Relaxed structures: P4mm BaTiO3(100) on I4/mmm KrF2(101)

2 cells of BaTiO3(100) on 2 of KrF2(101), with [001] along [010]; the film is strained by −0.6% and −4.1% in the plane and +4.3% along its normal. The learned potential PET-MAD placed the film on the substrate, for up to three pairs of terminations. DFT then relaxed up to 6 Å on each side of the interface, with the rest of the substrate held and the rest of the film rigid, and the same atoms of each slab alone.

The interface (10 Ba, 24 F, 12 Kr, 30 O and 10 Ti atoms), relaxed in r2SCAN+rVV10:
86
Lattice="4.014 0 0 0 7.6236 0 0 0 53.76" pbc="T T F"
F 1.99 2.047 6.519
F 3.997 5.859 6.519
Kr 1.99 0.51 7.643
Kr 3.997 4.322 7.643
F 4.001 2.774 8.761
F 1.994 6.586 8.761
F 4.006 0.578 10.303
F 1.999 4.39 10.303
Kr 2.001 2.866 11.45
Kr 4.008 6.678 11.45
F 2.007 1.352 12.604
F 0 5.164 12.604
F 0 2.913 13.998
F 2.007 6.725 13.998
Kr 0 1.283 15.007
Kr 2.007 5.095 15.007
F 2.007 3.465 16.017
F 0 7.277 16.017
F 2.007 1.215 17.41
F 0 5.027 17.41
Kr 0 3.397 18.42
Kr 2.007 7.209 18.42
F 0 1.767 19.429
F 2.007 5.579 19.429
F 2.007 3.328 20.823
F 0 7.14 20.823
Kr 2.052 1.76 21.903
Kr 3.982 5.571 21.901
F 2.104 0.192 22.983
F 3.941 4 22.978
F 0.431 1.9 24.551
F 1.604 5.698 24.572
Kr 3.964 0.407 25.647
Kr 2.12 4.216 25.664
F 3.379 6.493 26.749
F 2.745 2.689 26.754
O 3.075 0.926 28.705
O 3.059 4.738 28.706
O 0.981 2.839 28.835
O 1.14 6.651 28.831
Ti 3.169 2.827 28.894
Ti 2.969 6.639 28.892
Ba 1.07 0.924 30.834
O 3.048 2.833 30.768
Ba 1.067 4.738 30.834
O 3.08 6.645 30.766
O 3.007 0.925 32.829
O 3.006 4.738 32.829
O 0.996 2.831 32.887
O 0.999 6.643 32.888
Ti 3.15 2.829 32.953
Ti 3.152 6.641 32.954
O 3.066 2.835 34.833
O 3.066 6.647 34.833
Ba 1.091 0.918 34.997
Ba 1.091 4.73 34.997
O 3.019 0.937 36.941
O 3.019 4.749 36.941
O 1.007 2.857 37
O 1.007 6.669 37
Ti 3.149 2.813 37.148
Ti 3.149 6.625 37.148
O 3.066 2.835 38.98
O 3.066 6.647 38.98
Ba 1.091 0.918 39.144
Ba 1.091 4.73 39.144
O 3.019 0.937 41.088
O 1.007 2.857 41.147
O 3.019 4.749 41.088
O 1.007 6.669 41.147
Ti 3.149 2.813 41.295
Ti 3.149 6.625 41.295
Ba 1.096 0.921 43.214
O 3.082 2.83 43.176
Ba 1.096 4.733 43.214
O 3.082 6.642 43.176
O 3.08 0.923 45.247
O 3.08 4.735 45.247
O 1.072 2.829 45.305
Ti 3.102 2.831 45.341
O 1.072 6.641 45.305
Ti 3.102 6.643 45.341
Ba 1.088 0.926 47.225
O 3.087 2.829 47.225
Ba 1.088 4.737 47.225
O 3.087 6.641 47.225

The slab of I4/mmm KrF2(101) alone (24 F and 12 Kr atoms), relaxed in r2SCAN+rVV10:
36
Lattice="4.014 0 0 0 7.6236 0 0 0 33.6" pbc="T T F"
F 1.99 2.047 6.613
F 3.997 5.859 6.613
Kr 1.99 0.51 7.737
Kr 3.997 4.322 7.737
F 4.001 2.774 8.855
F 1.994 6.586 8.855
F 4.006 0.578 10.397
F 1.999 4.39 10.397
Kr 2.001 2.866 11.544
Kr 4.008 6.678 11.544
F 2.007 1.352 12.698
F 0 5.164 12.698
F 0 2.913 14.092
F 2.007 6.725 14.092
Kr 0 1.283 15.101
Kr 2.007 5.095 15.101
F 2.007 3.465 16.111
F 0 7.277 16.111
F 2.007 1.215 17.505
F 0 5.027 17.505
Kr 0 3.397 18.514
Kr 2.007 7.209 18.514
F 0 1.767 19.523
F 2.007 5.579 19.523
F 2.007 3.328 20.917
F 0 7.14 20.917
Kr 2.001 1.713 21.931
Kr 4.013 5.535 21.94
F 2.005 0.104 22.948
F 0.009 3.921 22.948
F 2.002 5.501 24.341
F 4.005 1.647 24.373
Kr 4.007 0.047 25.405
Kr 2.007 3.898 25.371
F 2.008 2.292 26.388
F 4.01 6.072 26.425

The strained slab of P4mm BaTiO3(100) alone (10 Ba, 30 O and 10 Ti atoms), relaxed in r2SCAN+rVV10:
50
Lattice="4.014 0 0 0 7.6236 0 0 0 32" pbc="T T F"
O 2.966 0.908 6.71
O 2.966 4.72 6.71
O 0.947 2.814 6.827
O 0.947 6.626 6.827
Ti 3.133 2.815 6.943
Ti 3.133 6.627 6.943
Ba 1.075 0.909 8.846
O 3.044 2.815 8.788
Ba 1.075 4.72 8.846
O 3.044 6.626 8.788
O 3.003 0.909 10.852
O 0.994 2.815 10.909
O 3.003 4.721 10.852
O 0.994 6.627 10.909
Ti 3.15 2.814 10.989
Ti 3.15 6.625 10.989
O 3.066 2.819 12.861
O 3.066 6.631 12.861
Ba 1.09 0.902 13.025
Ba 1.09 4.714 13.025
O 3.019 0.921 14.969
O 1.006 2.841 15.028
O 3.019 4.733 14.969
O 1.006 6.652 15.028
Ti 3.148 2.796 15.176
Ti 3.148 6.608 15.176
O 3.066 2.819 17.008
O 3.066 6.631 17.008
Ba 1.09 0.902 17.172
Ba 1.09 4.714 17.172
O 3.019 0.921 19.116
O 3.019 4.733 19.116
O 1.006 2.841 19.175
O 1.006 6.652 19.175
Ti 3.148 2.796 19.323
Ti 3.148 6.608 19.323
Ba 1.096 0.905 21.242
O 3.081 2.814 21.204
Ba 1.096 4.717 21.242
O 3.081 6.626 21.204
O 3.08 0.907 23.275
O 1.071 2.813 23.333
O 3.08 4.719 23.275
O 1.071 6.624 23.333
Ti 3.101 2.815 23.369
Ti 3.101 6.627 23.369
Ba 1.088 0.909 25.253
O 3.087 2.813 25.253
Ba 1.088 4.721 25.253
O 3.087 6.625 25.253

The interface (10 Ba, 24 F, 12 Kr, 30 O and 10 Ti atoms), relaxed in r2SCAN+rVV10:
86
Lattice="4.014 0 0 0 7.6236 0 0 0 56" pbc="T T F"
F 1.99 2.047 7.41
F 3.997 5.859 7.41
Kr 1.99 0.51 8.533
Kr 3.997 4.322 8.533
F 4.001 2.774 9.652
F 1.994 6.586 9.652
F 4.006 0.578 11.194
F 1.999 4.39 11.194
Kr 2.001 2.866 12.341
Kr 4.008 6.678 12.341
F 2.007 1.352 13.494
F 0 5.164 13.494
F 0 2.913 14.888
F 2.007 6.725 14.888
Kr 0 1.283 15.898
Kr 2.007 5.095 15.898
F 2.007 3.465 16.907
F 0 7.277 16.907
F 2.007 1.215 18.301
F 0 5.027 18.301
Kr 0 3.397 19.31
Kr 2.007 7.209 19.31
F 0 1.767 20.32
F 2.007 5.579 20.32
F 2.007 3.328 21.713
F 0 7.14 21.713
Kr 1.976 1.703 22.697
Kr 4.009 5.553 22.778
F 1.951 0.084 23.706
F 4.002 3.972 23.834
F 3.937 1.549 24.922
Kr 3.794 0.143 26.133
F 1.769 6.073 26.075
Kr 2.063 3.52 26.53
F 3.742 6.418 27.604
F 1.752 0.923 28.078
Ba 1.737 6.383 29.269
Ba 1.725 2.512 29.852
O 3.729 4.47 30.081
O 3.729 0.583 30.197
Ti 3.751 4.479 31.88
Ti 3.738 0.612 31.975
O 1.707 4.446 32.032
O 1.712 0.662 32.085
O 3.716 2.559 32.085
O 3.714 6.344 32.2
Ba 1.728 2.565 34.126
Ba 1.727 6.346 34.132
O 3.719 0.654 34.191
O 3.719 4.44 34.195
O 3.682 2.541 36.115
O 3.682 6.353 36.115
O 1.669 0.621 36.174
O 1.669 4.433 36.174
Ti 3.811 0.665 36.322
Ti 3.811 4.477 36.322
O 3.728 0.643 38.154
O 3.728 4.455 38.154
Ba 1.753 2.56 38.318
Ba 1.753 6.372 38.318
O 1.669 0.621 40.321
O 3.682 2.541 40.262
O 1.669 4.433 40.321
O 3.682 6.353 40.262
Ti 3.811 0.665 40.468
Ti 3.811 4.477 40.468
O 3.728 0.643 42.301
O 3.728 4.455 42.301
Ba 1.753 2.56 42.465
Ba 1.753 6.372 42.465
O 1.679 0.649 44.433
O 3.699 2.555 44.402
O 1.679 4.461 44.433
O 3.699 6.367 44.402
Ti 3.799 0.648 44.488
Ti 3.799 4.46 44.488
O 3.73 0.649 46.447
O 3.73 4.461 46.447
Ba 1.761 2.555 46.523
Ba 1.761 6.366 46.523
Ti 3.849 0.648 48.384
Ti 3.849 4.46 48.384
O 1.612 0.65 48.458
O 3.646 2.554 48.542
O 1.612 4.462 48.458
O 3.646 6.366 48.542

The strained slab of P4mm BaTiO3(100) alone (10 Ba, 30 O and 10 Ti atoms), relaxed in r2SCAN+rVV10:
50
Lattice="4.014 0 0 0 7.6236 0 0 0 32" pbc="T T F"
O 3.57 0.536 6.8
Ba 1.587 2.442 6.817
O 3.57 4.348 6.8
Ba 1.588 6.254 6.817
O 1.538 0.536 8.74
O 1.538 4.348 8.74
Ti 3.631 0.537 8.773
O 3.548 2.442 8.75
Ti 3.632 4.349 8.772
O 3.548 6.254 8.75
O 3.574 0.536 10.765
Ba 1.589 2.444 10.828
O 3.574 4.348 10.765
Ba 1.589 6.256 10.828
O 1.524 0.517 12.829
O 3.536 2.436 12.769
O 1.524 4.329 12.829
O 3.536 6.248 12.769
Ti 3.666 0.561 12.976
Ti 3.666 4.373 12.976
O 3.583 0.538 14.809
O 3.583 4.35 14.809
Ba 1.608 2.456 14.972
Ba 1.608 6.267 14.972
O 3.536 2.436 16.916
O 3.536 6.248 16.916
O 1.524 0.517 16.976
O 1.524 4.329 16.976
Ti 3.666 0.561 17.123
Ti 3.666 4.373 17.123
O 3.583 0.538 18.956
O 3.583 4.35 18.956
Ba 1.608 2.456 19.119
Ba 1.608 6.267 19.119
O 1.534 0.545 21.088
Ti 3.654 0.544 21.143
O 3.554 2.451 21.057
O 1.534 4.357 21.088
Ti 3.654 4.355 21.143
O 3.554 6.263 21.057
O 3.585 0.545 23.102
O 3.585 4.357 23.102
Ba 1.616 2.45 23.178
Ba 1.616 6.262 23.178
Ti 3.704 0.544 25.039
Ti 3.704 4.355 25.039
O 1.466 0.545 25.112
O 1.466 4.357 25.112
O 3.5 2.45 25.197
O 3.5 6.262 25.197
